Relaxed structures from a DFT study of AsH3 adsorbed on bare α-Al2O3(0001)

They can include metastable forms and reference structures, such as a clean host or a free molecule. Learned potentials proposed many of the starting structures, and made any amorphous part.

A slab (Al56AsH3O84), relaxed in r2SCAN+rVV10 with the first 35 atoms held:
144
Lattice="12.5758 0 0 -6.2879 10.891 0 0 0 24" pbc="T T F"
Al 0.001 0 5
Al 8.085 1.556 5
Al 3.594 3.112 5
Al -0.897 4.668 5
Al 7.187 6.224 5
Al 2.696 7.78 5
Al -1.796 9.335 5
O 11.002 0.59 5.137
O 1.299 1.069 5.137
O 3.871 1.453 5.137
O 6.511 2.146 5.137
O 9.383 2.625 5.137
O -0.621 3.009 5.137
O 2.019 3.702 5.137
O 4.892 4.181 5.137
O 7.464 4.565 5.137
O -2.472 5.258 5.137
O 0.401 5.737 5.137
O 2.972 6.121 5.137
O 5.612 6.814 5.137
O -4.091 7.293 5.137
O -1.519 7.677 5.137
O 1.121 8.369 5.137
O 3.994 8.848 5.137
O 6.565 9.233 5.137
O -3.37 9.925 5.137
O -0.498 10.404 5.137
O 2.074 10.789 5.137
Al 5.391 1.038 6.002
Al 0.899 2.594 6.002
Al 8.984 4.149 6.002
Al 4.492 5.705 6.002
Al 0.001 7.261 6.002
Al -4.49 8.817 6.002
Al 3.594 10.373 6.002
Al 2.695 0.518 6.284
Al 10.78 2.074 6.284
Al 6.289 3.631 6.284
Al 1.797 5.187 6.284
Al -2.695 6.744 6.284
Al 5.392 8.298 6.284
Al 0.898 9.854 6.283
O 4.281 0.066 7.278
O 6.793 0.562 7.282
O 9.593 0.935 7.282
O -0.215 1.617 7.283
O 2.302 2.118 7.282
O 5.103 2.492 7.283
O 7.87 3.172 7.282
O 10.386 3.671 7.283
O 0.611 4.046 7.283
O 3.379 4.73 7.283
O 5.895 5.229 7.282
O 8.697 5.597 7.278
O -1.112 6.284 7.283
O 1.403 6.784 7.283
O 4.203 7.158 7.283
O 6.97 7.841 7.279
O -3.088 8.339 7.279
O -0.287 8.714 7.282
O 2.479 9.397 7.283
O 4.991 9.898 7.278
O -4.778 10.271 7.279
Al 8.085 1.556 8.178
Al 3.595 3.112 8.178
Al -0.898 4.667 8.179
Al 7.192 6.227 8.175
Al 2.695 7.78 8.178
Al -1.8 9.339 8.175
Al 6.289 10.886 8.175
Al 5.391 1.038 8.58
Al 0.899 2.59 8.579
Al 8.983 4.149 8.58
Al 4.495 5.707 8.579
Al -0.002 7.263 8.579
Al -4.49 8.817 8.604
Al 3.594 10.373 8.58
O 8.376 0.103 9.482
O 11.169 0.475 9.483
O 1.115 0.978 9.48
O 3.886 1.658 9.484
O 6.682 2.031 9.482
O 9.199 2.534 9.482
O -0.606 3.215 9.482
O 2.19 3.586 9.482
O 4.707 4.091 9.482
O 7.48 4.768 9.484
O -2.303 5.142 9.484
O 0.215 5.647 9.482
O 2.988 6.327 9.482
O 5.784 6.699 9.479
O 8.3 7.183 9.459
O -1.505 7.882 9.479
O 1.291 8.254 9.482
O 3.809 8.76 9.484
O 6.563 9.448 9.46
O -3.183 9.82 9.46
O -0.681 10.317 9.483
Al 2.691 0.502 10.477
Al 10.783 2.071 10.478
Al 6.291 3.635 10.479
Al 1.798 5.186 10.478
Al -2.706 6.755 10.477
Al 5.408 8.303 10.477
Al 0.895 9.854 10.479
Al 8.085 1.556 10.761
Al 3.593 3.107 10.761
Al -0.901 4.671 10.761
Al 7.194 6.24 10.755
Al 2.701 7.781 10.761
Al -1.813 9.333 10.755
Al -6.276 10.877 10.756
O 6.967 0.447 11.625
O 9.605 1.142 11.625
O -0.397 1.515 11.622
O 2.474 1.997 11.625
O 5.115 2.699 11.624
O 7.684 3.08 11.625
O -2.015 3.557 11.624
O 0.621 4.253 11.622
O 3.194 4.634 11.622
O 6.074 5.122 11.622
O 8.705 5.814 11.634
O -1.303 6.195 11.625
O 1.578 6.672 11.622
O 4.221 7.368 11.625
O 6.802 7.764 11.606
O -2.937 8.233 11.606
O -0.285 8.923 11.622
O 2.293 9.303 11.624
O 5.175 9.782 11.634
O -4.761 10.455 11.607
O -2.2 10.855 11.634
Al 5.389 1.037 11.719
Al 0.898 2.591 11.721
Al 8.983 4.151 11.717
Al 4.494 5.705 11.719
Al 0 7.263 11.718
Al 3.596 10.372 11.719
Al -4.49 8.817 12.003
As -4.465 8.772 14.567
H 8.271 7.452 15.259
H 6.928 9.267 15.343
H -3.403 9.523 15.311

A slab (Al56AsH3O84), relaxed in r2SCAN+rVV10 with the first 35 atoms held:
144
Lattice="12.5758 0 0 -6.2879 10.891 0 0 0 24" pbc="T T F"
Al 0.001 0 5
Al 8.085 1.556 5
Al 3.594 3.112 5
Al -0.897 4.668 5
Al 7.187 6.224 5
Al 2.696 7.78 5
Al -1.796 9.335 5
O 11.002 0.59 5.137
O 1.299 1.069 5.137
O 3.871 1.453 5.137
O 6.511 2.146 5.137
O 9.383 2.625 5.137
O -0.621 3.009 5.137
O 2.019 3.702 5.137
O 4.892 4.181 5.137
O 7.464 4.565 5.137
O -2.472 5.258 5.137
O 0.401 5.737 5.137
O 2.972 6.121 5.137
O 5.612 6.814 5.137
O -4.091 7.293 5.137
O -1.519 7.677 5.137
O 1.121 8.369 5.137
O 3.994 8.848 5.137
O 6.565 9.233 5.137
O -3.37 9.925 5.137
O -0.498 10.404 5.137
O 2.074 10.789 5.137
Al 5.391 1.038 6.002
Al 0.899 2.594 6.002
Al 8.984 4.149 6.002
Al 4.492 5.705 6.002
Al 0.001 7.261 6.002
Al -4.49 8.817 6.002
Al 3.594 10.373 6.002
Al 2.695 0.52 6.284
Al 10.781 2.075 6.284
Al 6.289 3.631 6.284
Al 1.797 5.186 6.284
Al -2.694 6.742 6.284
Al 5.391 8.299 6.284
Al 0.899 9.854 6.284
O 4.277 0.061 7.283
O 6.792 0.561 7.283
O 9.593 0.934 7.283
O -0.216 1.618 7.279
O 2.302 2.116 7.279
O 5.102 2.491 7.282
O 7.869 3.174 7.283
O 10.381 3.674 7.278
O 0.612 4.047 7.279
O 3.382 4.733 7.278
O 5.895 5.229 7.282
O 8.695 5.602 7.282
O -1.113 6.285 7.282
O 1.403 6.785 7.283
O 4.205 7.158 7.283
O 6.972 7.84 7.282
O -3.088 8.339 7.283
O -0.287 8.713 7.283
O 2.481 9.397 7.283
O 4.997 9.896 7.282
O -4.777 10.265 7.278
Al 0.006 0.003 8.174
Al 8.085 1.557 8.178
Al 3.59 3.115 8.174
Al -0.898 4.663 8.174
Al 7.187 6.224 8.178
Al 2.696 7.78 8.178
Al -1.796 9.335 8.178
Al 5.388 1.039 8.581
Al 0.899 2.594 8.601
Al 8.983 4.15 8.581
Al 4.493 5.705 8.581
Al 0.001 7.259 8.581
Al -4.491 8.817 8.581
Al 3.596 10.374 8.581
O 8.377 0.104 9.481
O 11.175 0.477 9.479
O 1.115 0.961 9.462
O 3.883 1.66 9.479
O 6.682 2.031 9.481
O 9.199 2.535 9.483
O -0.622 3.223 9.462
O 2.205 3.596 9.462
O 4.709 4.093 9.483
O 7.477 4.771 9.481
O -2.304 5.143 9.483
O 0.216 5.644 9.479
O 2.987 6.326 9.484
O 5.784 6.7 9.481
O 8.301 7.201 9.481
O -1.505 7.883 9.481
O 1.293 8.254 9.481
O 3.809 8.758 9.481
O 6.581 9.436 9.483
O -3.2 9.811 9.483
O -0.683 10.314 9.481
Al 2.686 0.529 10.474
Al 10.794 2.079 10.474
Al 6.285 3.631 10.478
Al 1.794 5.173 10.475
Al -2.692 6.74 10.478
Al 5.392 8.302 10.478
Al 0.899 9.854 10.477
Al 0.006 0.013 10.754
Al 8.089 1.557 10.76
Al 3.58 3.111 10.754
Al -0.889 4.657 10.754
Al 7.187 6.224 10.76
Al 2.694 7.776 10.76
Al -1.798 9.339 10.76
O 6.967 0.449 11.623
O 9.611 1.144 11.624
O -0.385 1.538 11.608
O 2.455 2.01 11.608
O 5.105 2.698 11.622
O 7.684 3.08 11.624
O -2.011 3.559 11.634
O 0.627 4.234 11.608
O 3.19 4.632 11.634
O 6.068 5.115 11.624
O 8.707 5.809 11.624
O -1.295 6.184 11.622
O 1.575 6.665 11.624
O 4.216 7.366 11.624
O 6.786 7.748 11.624
O -2.914 8.226 11.624
O -0.277 8.921 11.623
O 2.296 9.302 11.623
O 5.175 9.79 11.622
O -4.769 10.482 11.634
O -2.201 10.864 11.624
Al 5.39 1.039 11.733
Al 8.985 4.149 11.732
Al 4.491 5.704 11.731
Al 0 7.26 11.734
Al -4.491 8.819 11.731
Al 3.596 10.373 11.734
Al 0.899 2.594 11.965
H 1.209 1.364 14.03
H -0.321 2.936 14.04
H 1.805 3.476 14.047
As 0.897 2.586 14.886
